Relaxed point defects in CaGa2O4 (P21/c)

Each is one defect in a periodic cell, named by the atoms that it adds and removes. Nearby atoms may have rearranged, and its site needn't be the most stable one. Unless it was free, the lattice is the bulk crystal's, which may come from another functional.

Co in place of one Ga atom (Ca16CoGa31O64, charge +3, atomic moments summing to 2.7 μB), loosely relaxed in r2SCAN:
112
Lattice="7.9671 -8.8066 -0.0108 -7.9671 -8.8066 0.0108 -7.0845 0 -10.54" pbc="T T T"
O -5.007 -14.023 -10.101
O -5.425 -8.203 -10.056
O -4.921 -5.16 -10.135
O -13.402 -8.139 -9.987
O -3.211 -10.357 -9.864
O -6.119 -2.279 -9.869
O -6.07 -11.078 -9.812
O -11.245 -10.37 -9.663
Ga -1.565 -9.628 -9.425
Ca -7.242 -15.708 -9.291
Ga -12.942 -9.786 -9.324
Ga -4.866 -9.793 -9.269
Ga -9.56 -9.624 -9.325
Ga -9.051 -12.67 -9.162
Ga -8.993 -3.835 -9.158
Ga -5.849 -12.743 -9.089
Ca -7.16 -6.963 -9.109
Ga -5.812 -3.928 -9.116
Ca -3.516 -6.704 -9.039
Ca -11.449 -6.66 -8.94
O -7.486 -13.507 -8.663
O -7.435 -4.675 -8.621
O -1.383 -8.017 -8.487
O -9.48 -8.006 -8.437
O -9.014 -11.037 -8.262
O -0.996 -10.98 -8.288
O -2.281 -13.627 -8.24
O -2.303 -4.892 -8.213
O -4.355 -9.402 -7.525
O -12.561 -9.277 -7.504
O -5.333 -6.647 -7.488
O -5.161 -12.46 -7.387
O -5.157 -3.569 -7.395
O -5.689 -15.48 -7.306
O -7.121 -8.997 -7.14
Ca -3.044 -11.209 -6.972
O 0.886 -9.022 -7.04
Ca -3.055 -2.381 -6.977
Ga -8.799 -8.329 -6.719
Ga -0.902 -8.328 -6.731
Ca 0.599 -11.451 -6.623
Ca -7.308 -11.289 -6.647
Ga -5.497 -8.299 -6.596
Co 2.358 -8.228 -6.608
Ga -1.729 -14.196 -6.548
Ga -1.682 -5.291 -6.527
Ga -5.112 -5.165 -6.445
Ga -4.894 -13.895 -6.278
O -3.379 -14.917 -6.049
O -8.5 -6.667 -6.016
O -0.738 -6.714 -5.912
O -1.165 -12.615 -5.744
O -9.757 -9.563 -5.745
O -1.681 -9.622 -5.717
O -3.396 -5.447 -5.688
O -1.049 -3.761 -5.717
O -3.775 -12.236 -4.987
O 2.407 -7.977 -4.899
O -3.668 -3.318 -4.872
O -5.936 -13.875 -4.757
O -5.324 -8.032 -4.791
O -6.021 -5.003 -4.848
O 1.623 -10.908 -4.611
O -6.439 -10.902 -4.509
Ga -2.107 -12.401 -4.165
Ga -1.954 -3.634 -4.114
Ga -5.361 -12.267 -3.989
Ga -5.359 -3.506 -3.999
Ga -9.559 -9.323 -3.937
Ga -1.613 -9.322 -3.898
Ca -7.701 -6.298 -3.873
Ca 0.287 -6.286 -3.834
Ca -3.94 -15.204 -3.747
Ga 1.679 -9.316 -3.744
Ga -6.229 -9.246 -3.744
Ca -3.998 -6.425 -3.628
O -7.938 -8.606 -3.409
O 0.028 -8.627 -3.373
O -1.939 -13.997 -3.225
O -1.908 -5.213 -3.161
O 5.215 -8.208 -3.062
O -1.738 -2.159 -3.058
O -1.803 -10.975 -3.047
O -2.712 -8.183 -2.972
O -4.75 -12.648 -2.291
O 2.102 -6.606 -2.288
O -4.77 -3.911 -2.308
O -5.957 -6.569 -2.247
O 2.414 -9.606 -2.077
O -5.609 -9.566 -1.995
O 0.427 -4.213 -1.968
O 0.383 -12.925 -1.916
Ga -1.279 -13.667 -1.511
Ca 4.418 -10.935 -1.467
Ga 1.953 -13.733 -1.373
Ca -3.6 -10.882 -1.397
Ga -1.217 -4.915 -1.445
Ga 2.031 -4.95 -1.409
Ca 0.062 -1.917 -1.448
Ca 0.019 -10.685 -1.328
Ga 5.775 -7.848 -1.33
Ga -2.214 -7.823 -1.221
Ga 2.526 -7.992 -1.141
Ga -5.486 -7.936 -1.107
O -1 -15.345 -0.831
O -0.987 -6.569 -0.693
O -1.738 -9.46 -0.465
O 6.342 -9.43 -0.529
O -3.839 -7.366 -0.496
O 4.176 -7.44 -0.529
O -2.109 -12.436 -0.43
O -2.018 -3.613 -0.434

Fe in place of one Ga atom (Ca16FeGa31O64, charge -1, atomic moments summing to 3.8 μB), relaxed in r2SCAN:
112
Lattice="7.9671 -8.8066 -0.0108 -7.9671 -8.8066 0.0108 -7.0845 0 -10.54" pbc="T T T"
O -4.922 -13.975 -10.111
O -13.421 -8.188 -10.056
O -5.011 -5.18 -10.122
O -11.209 -10.271 -9.968
O -3.247 -10.299 -9.97
O -5.412 -8.193 -9.959
O -6.075 -11.088 -9.783
O -6.085 -2.26 -9.798
Ga -9.567 -9.639 -9.381
Ga -1.618 -9.647 -9.4
Ga -12.847 -9.782 -9.289
Ga -4.874 -9.79 -9.267
Ca -7.216 -15.769 -9.159
Ga -9.078 -12.69 -9.168
Ca -7.133 -6.93 -9.21
Ga -9.092 -3.878 -9.17
Ga -5.817 -12.753 -9.074
Ca -3.567 -6.734 -9.056
Ga -5.836 -3.929 -9.078
Ca -11.506 -6.746 -8.968
O -7.478 -13.482 -8.679
O -7.492 -4.643 -8.644
O -9.443 -8.028 -8.457
O -1.504 -8.03 -8.481
O -9.1 -11.045 -8.272
O -1.145 -11.042 -8.282
O -2.308 -4.936 -8.252
O -2.306 -13.748 -8.238
O -12.32 -9.361 -7.561
O -5.484 -15.459 -7.532
O -4.348 -9.413 -7.514
O -5.477 -6.642 -7.509
O -5.15 -12.451 -7.351
O -5.156 -3.625 -7.355
O 0.823 -9.049 -7.177
O -7.122 -9.069 -7.093
Ca -3.094 -11.175 -6.83
Ga -0.84 -8.335 -6.754
Ca -3.095 -2.337 -6.834
Ca 0.566 -11.352 -6.676
Ga -8.776 -8.331 -6.732
Ca -7.377 -11.352 -6.635
Ga -5.507 -8.293 -6.631
Ga 2.43 -8.299 -6.647
Ga -1.758 -14.182 -6.513
Ga -1.761 -5.366 -6.531
Ga -5.023 -14.056 -6.416
Ga -5.025 -5.23 -6.414
O -8.538 -6.671 -5.991
O -0.572 -6.668 -6.041
O -3.388 -14.663 -5.806
O -3.383 -5.814 -5.796
O -1.179 -12.592 -5.738
O -9.68 -9.557 -5.705
O -1.725 -9.565 -5.722
O -1.181 -3.776 -5.749
O -5.937 -13.799 -4.835
O 2.592 -8.082 -4.843
O -5.355 -8.049 -4.817
O -5.916 -5.018 -4.8
O -3.695 -11.766 -4.707
O -3.704 -2.934 -4.721
O 1.438 -10.948 -4.592
O -6.508 -10.939 -4.517
Ga -2.054 -12.382 -4.114
Ga -2.071 -3.57 -4.13
Ga -5.329 -12.25 -4.01
Ga -5.341 -3.42 -4.025
Ga -9.518 -9.332 -3.891
Ga -1.574 -9.331 -3.909
Ca -7.655 -6.269 -3.872
Ca 0.323 -6.263 -3.904
Ga -6.248 -9.278 -3.791
Ga 1.681 -9.297 -3.795
Ca -3.991 -15.313 -3.67
Ca -3.983 -6.454 -3.699
O 0.021 -8.537 -3.46
O -7.91 -8.557 -3.409
O -1.91 -13.991 -3.193
O -1.933 -5.177 -3.202
O -1.592 -10.972 -3.008
O -2.752 -8.267 -2.965
O 5.247 -8.28 -2.967
O -1.594 -2.172 -3.015
O 2.044 -6.54 -2.395
O -4.8 -12.648 -2.28
O -5.925 -6.573 -2.256
O -4.758 -3.888 -2.318
O 2.27 -9.738 -2.104
O -5.6 -9.586 -2.057
O 0.413 -12.952 -1.883
O 0.394 -4.146 -1.879
Ca -3.538 -10.882 -1.552
Ca 4.374 -10.803 -1.594
Ga -1.242 -13.687 -1.466
Ga -1.267 -4.855 -1.48
Ga 2.014 -13.729 -1.381
Ca 0.15 -10.66 -1.368
Ga 1.994 -4.985 -1.413
Ca 0.103 -1.874 -1.377
Fe 2.53 -8.006 -1.177
Ga -2.195 -7.835 -1.245
Ga 5.754 -7.789 -1.237
Ga -5.469 -7.973 -1.14
O -0.926 -15.352 -0.768
O -1.03 -6.518 -0.741
O 4.186 -7.119 -0.61
O -1.614 -9.42 -0.463
O 6.338 -9.395 -0.475
O -3.829 -7.362 -0.541
O -2.125 -12.449 -0.439
O -2.135 -3.613 -0.44

Fe in place of one Ga atom (Ca16FeGa31O64, charge +1, atomic moments summing to 3.8 μB), relaxed in r2SCAN:
112
Lattice="7.9671 -8.8066 -0.0108 -7.9671 -8.8066 0.0108 -7.0845 0 -10.54" pbc="T T T"
O -4.951 -13.983 -10.099
O -13.435 -8.197 -10.08
O -5.456 -8.181 -10.088
O -4.897 -5.123 -10.122
O -11.237 -10.249 -10.007
O -3.262 -10.225 -10.037
O -6.085 -11.068 -9.789
O -6.097 -2.261 -9.776
Ga -1.622 -9.654 -9.402
Ga -9.597 -9.637 -9.401
Ga -12.86 -9.778 -9.28
Ga -4.884 -9.774 -9.307
Ca -7.202 -15.739 -9.164
Ga -9.101 -12.695 -9.17
Ca -7.218 -6.952 -9.16
Ga -9.092 -3.901 -9.155
Ga -5.819 -12.735 -9.077
Ga -5.821 -3.93 -9.07
Ca -11.517 -6.755 -9.002
Ca -3.532 -6.735 -9.023
O -7.483 -13.442 -8.659
O -7.478 -4.664 -8.669
O -9.451 -8.028 -8.474
O -1.489 -8.035 -8.489
O -1.192 -11.059 -8.278
O -9.146 -11.044 -8.293
O -2.311 -13.783 -8.24
O -2.295 -4.966 -8.246
O -4.348 -9.365 -7.58
O -12.314 -9.336 -7.561
O -5.479 -15.437 -7.502
O -5.472 -6.635 -7.544
O -5.173 -12.415 -7.334
O -5.16 -3.623 -7.345
O 0.828 -9.063 -7.144
O -7.134 -9.036 -7.12
Ca -3.11 -11.129 -6.808
Ga -0.836 -8.336 -6.759
Ca -3.113 -2.337 -6.822
Ca -7.418 -11.345 -6.729
Ca 0.559 -11.347 -6.663
Ga -8.805 -8.33 -6.74
Ga -5.512 -8.278 -6.656
Ga 2.429 -8.291 -6.643
Ga -1.813 -14.162 -6.5
Ga -1.755 -5.37 -6.519
Ga -5.08 -14.018 -6.409
Ga -5.025 -5.234 -6.42
O -8.62 -6.669 -5.975
O -0.568 -6.677 -6.023
O -3.385 -5.81 -5.791
O -1.167 -3.777 -5.751
O -3.446 -14.467 -5.696
O -1.272 -12.537 -5.749
O -9.682 -9.573 -5.717
O -1.726 -9.557 -5.713
O -6.002 -13.735 -4.772
O -5.322 -8.056 -4.845
O 2.57 -8.015 -4.835
O -5.938 -5.026 -4.814
O -3.696 -2.934 -4.69
O -6.368 -10.959 -4.641
O 1.455 -10.944 -4.55
O -3.73 -11.601 -4.527
Ga -2.026 -12.383 -4.08
Ga -2.055 -3.582 -4.133
Fe -5.305 -12.235 -4.003
Ga -5.335 -3.447 -4.027
Ga -9.508 -9.363 -3.907
Ga -1.558 -9.327 -3.905
Ca -7.652 -6.317 -3.885
Ca 0.264 -6.317 -3.887
Ga -6.19 -9.279 -3.812
Ga 1.713 -9.285 -3.815
Ca -3.975 -6.448 -3.689
Ca -3.964 -15.299 -3.645
O -7.871 -8.632 -3.449
O 0.051 -8.587 -3.385
O -1.91 -13.992 -3.187
O -1.894 -5.183 -3.195
O -1.576 -10.97 -2.999
O -2.726 -8.251 -2.977
O 5.292 -8.258 -2.997
O -1.561 -2.191 -3.014
O -4.72 -12.83 -2.408
O -5.948 -6.604 -2.259
O 1.994 -6.606 -2.287
O -4.783 -3.91 -2.31
O -5.572 -9.636 -2.087
O 2.393 -9.604 -2.097
O 0.431 -4.121 -1.86
O 0.401 -12.95 -1.847
Ca -3.508 -10.881 -1.557
Ca 4.433 -10.908 -1.587
Ga -1.246 -13.692 -1.455
Ga -1.239 -4.861 -1.471
Ga 1.994 -13.762 -1.376
Ca 0.151 -10.656 -1.385
Ga 1.977 -4.99 -1.384
Ga -2.185 -7.833 -1.25
Ga 5.778 -7.842 -1.253
Ca 0.108 -1.847 -1.344
Ga -5.458 -8.007 -1.155
Ga 2.506 -8.001 -1.169
O -0.989 -6.533 -0.753
O -0.983 -15.361 -0.746
O -3.827 -7.358 -0.57
O 4.133 -7.295 -0.636
O -1.629 -9.437 -0.482
O 6.337 -9.431 -0.479
O -2.186 -12.487 -0.443
O -2.128 -3.645 -0.428

Fe in place of one Ga atom (Ca16FeGa31O64, charge +3, atomic moments summing to 2 μB), relaxed in r2SCAN:
112
Lattice="7.9671 -8.8066 -0.0108 -7.9671 -8.8066 0.0108 -7.0845 0 -10.54" pbc="T T T"
O -3.306 -9.642 -10.409
O -5.339 -8.084 -10.225
O -4.938 -14.007 -10.075
O -11.178 -9.881 -10.135
O -13.535 -8.164 -10.077
O -5.052 -5.256 -10.02
O -5.909 -11.105 -9.894
O -5.885 -2.315 -9.889
Ga -1.614 -9.53 -9.473
Ga -9.461 -9.566 -9.378
Ga -4.867 -9.755 -9.349
Ga -12.887 -9.702 -9.294
Ga -9.092 -12.656 -9.197
Ga -9.125 -3.848 -9.204
Ca -7.224 -15.645 -9.132
Ca -7.279 -6.76 -9.124
Ga -5.767 -12.74 -9.035
Ga -5.789 -3.908 -9.008
Ca -11.527 -6.797 -8.892
Ca -3.536 -6.73 -8.874
O -7.469 -13.338 -8.635
O -7.5 -4.475 -8.571
O -1.455 -7.975 -8.492
O -1.46 -10.997 -8.399
O -9.391 -7.976 -8.443
O -2.253 -13.825 -8.322
O -9.251 -11.024 -8.299
O -2.267 -4.964 -8.305
O -4.297 -9.277 -7.688
O -12.295 -9.299 -7.601
O -5.527 -15.437 -7.507
O -5.546 -6.638 -7.535
O -5.139 -12.421 -7.301
O -5.13 -3.602 -7.294
O -7.112 -9.105 -7.189
O 0.83 -9.106 -7.142
Ga -0.813 -8.322 -6.761
Ca -3.162 -11.094 -6.71
Ga -8.737 -8.307 -6.721
Ga -5.538 -8.297 -6.674
Ga 2.416 -8.287 -6.656
Ca -3.125 -2.274 -6.745
Ga -1.74 -14.184 -6.571
Ca -7.458 -11.371 -6.644
Ca 0.501 -11.356 -6.61
Ga -1.762 -5.376 -6.569
Ga -5.024 -14.05 -6.393
Ga -5.043 -5.24 -6.415
O -0.551 -6.652 -6.048
O -8.478 -6.632 -6.016
O -3.367 -14.684 -5.872
O -3.395 -5.917 -5.918
O -1.273 -12.558 -5.785
O -1.243 -3.783 -5.773
O -9.639 -9.537 -5.7
O -1.707 -9.543 -5.723
O -5.376 -8.14 -4.864
O 2.608 -8.071 -4.844
O -5.853 -5.022 -4.765
O -5.849 -13.914 -4.728
O -3.746 -11.711 -4.574
O -3.702 -2.846 -4.592
O -6.586 -11.018 -4.495
O 1.402 -10.938 -4.454
Ga -2.088 -12.404 -4.128
Ga -2.067 -3.588 -4.138
Ga -5.338 -3.422 -3.971
Ga -5.379 -12.292 -3.947
Ga -9.497 -9.354 -3.891
Ga -1.554 -9.353 -3.912
Ca -7.617 -6.23 -3.871
Ca 0.266 -6.232 -3.937
Ca -3.92 -15.328 -3.77
Ga -6.315 -9.33 -3.823
Ga 1.653 -9.236 -3.823
Ca -3.972 -6.565 -3.808
O -7.936 -8.504 -3.395
O 0.015 -8.505 -3.402
O -1.947 -14.022 -3.218
O -1.996 -5.212 -3.231
O -1.562 -11 -3.032
O -1.489 -2.21 -3.043
O 5.181 -8.382 -2.905
O -2.765 -8.338 -2.936
O -4.817 -12.775 -2.225
O -5.788 -6.578 -2.228
O -4.847 -3.77 -2.212
O -5.677 -9.655 -2.091
O 2.344 -9.522 -2.063
O 2.21 -6.853 -2.054
O 0.425 -4.44 -1.998
O 0.392 -13.043 -1.931
Ca -3.558 -10.886 -1.672
Ca 4.534 -10.884 -1.717
Ga -1.297 -13.663 -1.5
Ca 0.155 -10.768 -1.451
Ga -1.312 -4.915 -1.521
Ca 0.16 -2.025 -1.396
Ga 2 -13.741 -1.345
Ga -2.147 -7.941 -1.253
Ga 5.931 -7.853 -1.299
Ga 2.02 -5.058 -1.29
Ga -5.588 -8.054 -1.166
Fe 2.86 -8.144 -1.039
O -0.984 -15.305 -0.739
O 4.246 -7.164 -0.561
O -1.212 -6.51 -0.644
O -2.155 -12.412 -0.468
O 6.444 -9.431 -0.496
O -2.033 -3.574 -0.488
O -1.452 -9.44 -0.432
O -3.858 -7.78 -0.42

Fe in place of one Ga atom (Ca16FeGa31O64, charge -3, atomic moments summing to 3.8 μB), loosely relaxed in r2SCAN:
112
Lattice="7.9671 -8.8066 -0.0108 -7.9671 -8.8066 0.0108 -7.0845 0 -10.54" pbc="T T T"
O -4.924 -13.975 -10.1
O -3.255 -10.165 -10.08
O -5.04 -5.202 -10.097
O -11.209 -10.275 -9.967
O -13.404 -8.177 -10.04
O -5.41 -8.172 -10
O -6.072 -11.083 -9.805
O -6.1 -2.244 -9.796
Ga -9.562 -9.638 -9.381
Ga -1.612 -9.642 -9.421
Ga -12.844 -9.782 -9.272
Ga -4.885 -9.769 -9.29
Ca -7.206 -15.767 -9.166
Ga -9.086 -12.696 -9.162
Ca -7.105 -6.904 -9.231
Ga -9.129 -3.901 -9.169
Ga -5.819 -12.742 -9.064
Ca -3.56 -6.742 -9.092
Ga -5.846 -3.914 -9.078
Ca -11.512 -6.761 -8.968
O -7.482 -13.486 -8.673
O -7.509 -4.619 -8.616
O -9.43 -8.015 -8.467
O -1.49 -8.014 -8.505
O -1.212 -11.05 -8.292
O -9.102 -11.048 -8.266
O -2.325 -4.951 -8.256
O -2.342 -13.763 -8.219
O -5.484 -15.458 -7.527
O -4.32 -9.405 -7.542
O -12.292 -9.339 -7.549
O -5.448 -6.647 -7.521
O -5.16 -3.605 -7.352
O -5.174 -12.429 -7.329
O 0.822 -9.063 -7.195
O -7.1 -9.065 -7.11
Ca -3.115 -11.183 -6.802
Ga -0.848 -8.345 -6.771
Ca -3.092 -2.337 -6.824
Ca 0.534 -11.367 -6.694
Ga -8.76 -8.327 -6.742
Ca -7.398 -11.338 -6.609
Ga -5.483 -8.297 -6.631
Ga 2.423 -8.302 -6.641
Ga -1.784 -14.198 -6.494
Ga -1.763 -5.378 -6.534
Ga -5.056 -14.049 -6.401
Ga -5.029 -5.224 -6.424
O -8.554 -6.679 -5.956
O -0.577 -6.684 -6.028
O -3.387 -5.761 -5.758
O -1.202 -3.767 -5.771
O -3.418 -14.613 -5.743
O -1.213 -12.586 -5.742
O -9.633 -9.586 -5.714
O -1.725 -9.58 -5.729
O -5.999 -13.78 -4.832
O 2.56 -8.054 -4.831
O -5.332 -8.038 -4.816
O -5.938 -5.014 -4.816
O -3.72 -11.727 -4.666
O -3.702 -2.881 -4.688
O 1.426 -10.949 -4.625
O -6.542 -10.929 -4.489
Ga -2.08 -12.394 -4.105
Ga -2.069 -3.577 -4.137
Ga -5.358 -12.249 -3.989
Ga -5.351 -3.418 -4.038
Ga -9.492 -9.345 -3.898
Ga -1.597 -9.343 -3.912
Ca -7.656 -6.263 -3.852
Ca 0.32 -6.31 -3.889
Ga -6.229 -9.262 -3.784
Ga 1.671 -9.307 -3.809
Ca -3.984 -6.425 -3.675
Ca -3.998 -15.311 -3.623
O -7.9 -8.552 -3.371
O 0.007 -8.579 -3.413
O -1.904 -14.007 -3.19
O -1.904 -5.188 -3.213
O -1.604 -10.982 -2.998
O -2.765 -8.258 -2.971
O 5.243 -8.312 -2.971
O -1.562 -2.187 -3.012
O 2.025 -6.572 -2.369
O -4.731 -3.94 -2.352
O -4.802 -12.684 -2.268
O -5.926 -6.58 -2.258
O 2.284 -9.796 -2.135
O -5.59 -9.598 -2.043
O 0.429 -12.941 -1.907
O 0.393 -4.128 -1.825
Ca 4.393 -10.838 -1.645
Ga -1.227 -13.68 -1.465
Ca -3.543 -10.899 -1.549
Ga -1.276 -4.848 -1.475
Ga 2.021 -13.731 -1.375
Ca 0.148 -10.643 -1.387
Ga 1.979 -5.017 -1.395
Ca 0.153 -1.853 -1.402
Ga -2.188 -7.832 -1.251
Ga 5.814 -7.794 -1.258
Fe 2.684 -8.103 -1.202
Ga -5.459 -7.974 -1.134
O -0.867 -15.352 -0.79
O 4.241 -7.068 -0.666
O -1.012 -6.518 -0.747
O -1.618 -9.427 -0.473
O 6.397 -9.389 -0.473
O -3.821 -7.347 -0.542
O -2.132 -12.456 -0.438
O -2.207 -3.645 -0.439

Fe in place of one Ga atom (Ca16FeGa31O64, charge -2, atomic moments summing to 4.4 μB), relaxed in r2SCAN:
112
Lattice="7.9671 -8.8066 -0.0108 -7.9671 -8.8066 0.0108 -7.0845 0 -10.54" pbc="T T T"
O -4.919 -13.974 -10.106
O -13.419 -8.184 -10.05
O -5.027 -5.19 -10.119
O -11.21 -10.277 -9.968
O -3.248 -10.306 -9.97
O -5.395 -8.191 -9.959
O -6.085 -11.084 -9.781
O -6.095 -2.258 -9.801
Ga -9.567 -9.635 -9.381
Ga -1.618 -9.649 -9.401
Ga -12.849 -9.784 -9.286
Ga -4.874 -9.793 -9.261
Ca -7.214 -15.77 -9.153
Ga -9.08 -12.687 -9.169
Ca -7.12 -6.927 -9.216
Ga -9.098 -3.882 -9.172
Ga -5.819 -12.75 -9.071
Ca -3.566 -6.733 -9.065
Ga -5.842 -3.926 -9.078
Ca -11.505 -6.747 -8.967
O -7.482 -13.484 -8.675
O -7.498 -4.646 -8.634
O -9.439 -8.018 -8.462
O -1.506 -8.023 -8.491
O -9.099 -11.042 -8.27
O -1.146 -11.043 -8.281
O -2.32 -4.929 -8.253
O -2.32 -13.74 -8.232
O -12.311 -9.358 -7.559
O -5.48 -15.457 -7.533
O -4.339 -9.413 -7.51
O -5.469 -6.642 -7.513
O -5.162 -3.616 -7.353
O -5.159 -12.441 -7.343
O 0.825 -9.045 -7.191
O -7.116 -9.066 -7.108
Ca -3.094 -11.184 -6.832
Ga -0.843 -8.337 -6.76
Ca -3.093 -2.341 -6.838
Ca 0.561 -11.348 -6.676
Ga -8.773 -8.329 -6.736
Ca -7.381 -11.346 -6.633
Ga -5.502 -8.292 -6.629
Ga 2.433 -8.299 -6.645
Ga -1.758 -14.186 -6.51
Ga -1.761 -5.367 -6.534
Ga -5.025 -14.052 -6.413
Ga -5.027 -5.226 -6.415
O -8.533 -6.672 -5.983
O -0.568 -6.669 -6.042
O -3.389 -14.657 -5.795
O -3.384 -5.809 -5.791
O -1.183 -3.773 -5.754
O -1.18 -12.59 -5.74
O -9.669 -9.565 -5.709
O -1.719 -9.575 -5.727
O -5.943 -13.8 -4.831
O 2.585 -8.075 -4.838
O -5.364 -8.038 -4.813
O -5.92 -5.018 -4.8
O -3.695 -11.762 -4.704
O -3.706 -2.93 -4.724
O 1.433 -10.944 -4.593
O -6.516 -10.939 -4.516
Ga -2.054 -12.387 -4.112
Ga -2.073 -3.572 -4.133
Ga -5.332 -12.248 -4.007
Ga -5.344 -3.417 -4.026
Ga -9.52 -9.333 -3.894
Ga -1.582 -9.333 -3.912
Ca -7.651 -6.274 -3.868
Ca 0.323 -6.269 -3.903
Ga -6.247 -9.278 -3.786
Ga 1.676 -9.294 -3.793
Ca -3.993 -15.309 -3.659
Ca -3.985 -6.446 -3.695
O -7.912 -8.561 -3.391
O 0.013 -8.54 -3.449
O -1.903 -14 -3.194
O -1.926 -5.184 -3.208
O -1.595 -10.973 -3.005
O -2.763 -8.269 -2.967
O 5.239 -8.285 -2.969
O -1.598 -2.174 -3.014
O 2.039 -6.55 -2.394
O -4.788 -12.662 -2.281
O -5.923 -6.576 -2.256
O -4.746 -3.897 -2.323
O 2.265 -9.749 -2.102
O -5.601 -9.596 -2.051
O 0.42 -12.952 -1.889
O 0.4 -4.143 -1.887
Ca -3.538 -10.885 -1.551
Ca 4.374 -10.803 -1.597
Ga -1.236 -13.689 -1.466
Ga -1.263 -4.854 -1.483
Ga 2.02 -13.73 -1.378
Ca 0.144 -10.664 -1.368
Ga 1.996 -4.993 -1.413
Ca 0.1 -1.874 -1.382
Fe 2.553 -8.021 -1.179
Ga -2.193 -7.832 -1.249
Ga 5.756 -7.786 -1.24
Ga -5.467 -7.976 -1.138
O -0.915 -15.357 -0.767
O -1.02 -6.518 -0.743
O 4.19 -7.088 -0.626
O -1.615 -9.421 -0.466
O 6.33 -9.398 -0.482
O -3.827 -7.36 -0.538
O -2.12 -12.445 -0.442
O -2.131 -3.608 -0.443

Fe in place of one Ga atom (Ca16FeGa31O64, atomic moments summing to 4.8 μB), loosely relaxed in r2SCAN:
112
Lattice="7.9671 -8.8066 -0.0108 -7.9671 -8.8066 0.0108 -7.0845 0 -10.54" pbc="T T T"
O -4.936 -13.97 -10.111
O -13.421 -8.182 -10.063
O -5.461 -8.189 -10.072
O -4.968 -5.187 -10.087
O -11.22 -10.246 -9.992
O -3.258 -10.25 -10.004
O -6.076 -11.08 -9.801
O -6.071 -2.268 -9.805
Ga -9.578 -9.64 -9.393
Ga -1.621 -9.638 -9.403
Ga -12.851 -9.775 -9.288
Ga -4.889 -9.78 -9.296
Ca -7.208 -15.756 -9.157
Ga -9.079 -12.686 -9.165
Ca -7.199 -6.929 -9.169
Ga -9.092 -3.878 -9.166
Ga -5.82 -12.745 -9.072
Ga -5.827 -3.928 -9.066
Ca -11.507 -6.735 -8.991
Ca -3.543 -6.741 -8.987
O -7.479 -13.469 -8.671
O -7.488 -4.645 -8.661
O -9.452 -8.027 -8.471
O -1.497 -8.028 -8.476
O -9.118 -11.04 -8.277
O -1.159 -11.039 -8.287
O -2.304 -13.749 -8.241
O -2.298 -4.943 -8.247
O -12.323 -9.368 -7.556
O -4.35 -9.363 -7.568
O -5.476 -15.45 -7.539
O -5.488 -6.64 -7.531
O -5.153 -12.439 -7.348
O -5.158 -3.625 -7.343
O 0.835 -9.043 -7.166
O -7.129 -9.056 -7.15
Ca -3.101 -11.156 -6.835
Ga -0.83 -8.336 -6.753
Ca -3.098 -2.34 -6.832
Ca 0.565 -11.333 -6.66
Ga -8.788 -8.337 -6.745
Ga 2.443 -8.283 -6.652
Ca -7.392 -11.342 -6.648
Ga -5.527 -8.286 -6.642
Ga -1.755 -14.185 -6.521
Ga -1.757 -5.37 -6.521
Ga -5.019 -14.049 -6.42
Ga -5.027 -5.237 -6.419
O -8.531 -6.676 -6.011
O -0.576 -6.677 -6.018
O -3.383 -14.66 -5.813
O -3.387 -5.849 -5.821
O -1.163 -12.598 -5.745
O -9.674 -9.561 -5.705
O -1.698 -9.579 -5.718
O -1.172 -3.784 -5.742
O -5.921 -13.855 -4.814
O 2.592 -8.05 -4.84
O -5.381 -8.032 -4.833
O -5.908 -5.021 -4.802
O -3.688 -11.801 -4.722
O -3.694 -2.948 -4.717
O -6.522 -10.901 -4.556
O 1.452 -10.94 -4.542
Ga -2.036 -12.392 -4.124
Ga -2.055 -3.569 -4.125
Fe -5.344 -12.245 -4.003
Ga -5.327 -3.434 -4.027
Ga -9.53 -9.327 -3.894
Ga -1.556 -9.335 -3.906
Ca -7.65 -6.272 -3.891
Ca 0.307 -6.282 -3.898
Ga -6.269 -9.259 -3.8
Ga 1.71 -9.28 -3.805
Ca -3.989 -15.263 -3.697
Ca -3.983 -6.464 -3.705
O -7.931 -8.551 -3.381
O 0.047 -8.566 -3.404
O -1.916 -13.998 -3.195
O -1.921 -5.179 -3.198
O -1.599 -10.98 -3.016
O -2.732 -8.26 -2.981
O 5.225 -8.262 -2.981
O -1.59 -2.167 -3.012
O -4.772 -12.699 -2.257
O -5.94 -6.573 -2.261
O 2.018 -6.58 -2.265
O -4.786 -3.861 -2.302
O -5.602 -9.583 -2.074
O 2.369 -9.59 -2.079
O 0.398 -12.96 -1.878
O 0.397 -4.144 -1.852
Ca -3.542 -10.884 -1.56
Ca 4.426 -10.875 -1.573
Ga -1.257 -13.685 -1.468
Ga -1.264 -4.872 -1.469
Ga 2.002 -13.734 -1.381
Ca 0.123 -10.678 -1.38
Ga 1.99 -4.944 -1.359
Ca 0.131 -1.856 -1.385
Ga -2.195 -7.837 -1.253
Ga 5.769 -7.836 -1.257
Ga 2.498 -7.98 -1.154
Ga -5.466 -7.973 -1.148
O -1.008 -15.347 -0.736
O -1.003 -6.539 -0.748
O -3.827 -7.332 -0.573
O 4.135 -7.342 -0.57
O -1.619 -9.426 -0.475
O 6.349 -9.424 -0.477
O -2.13 -12.444 -0.436
O -2.162 -3.651 -0.436
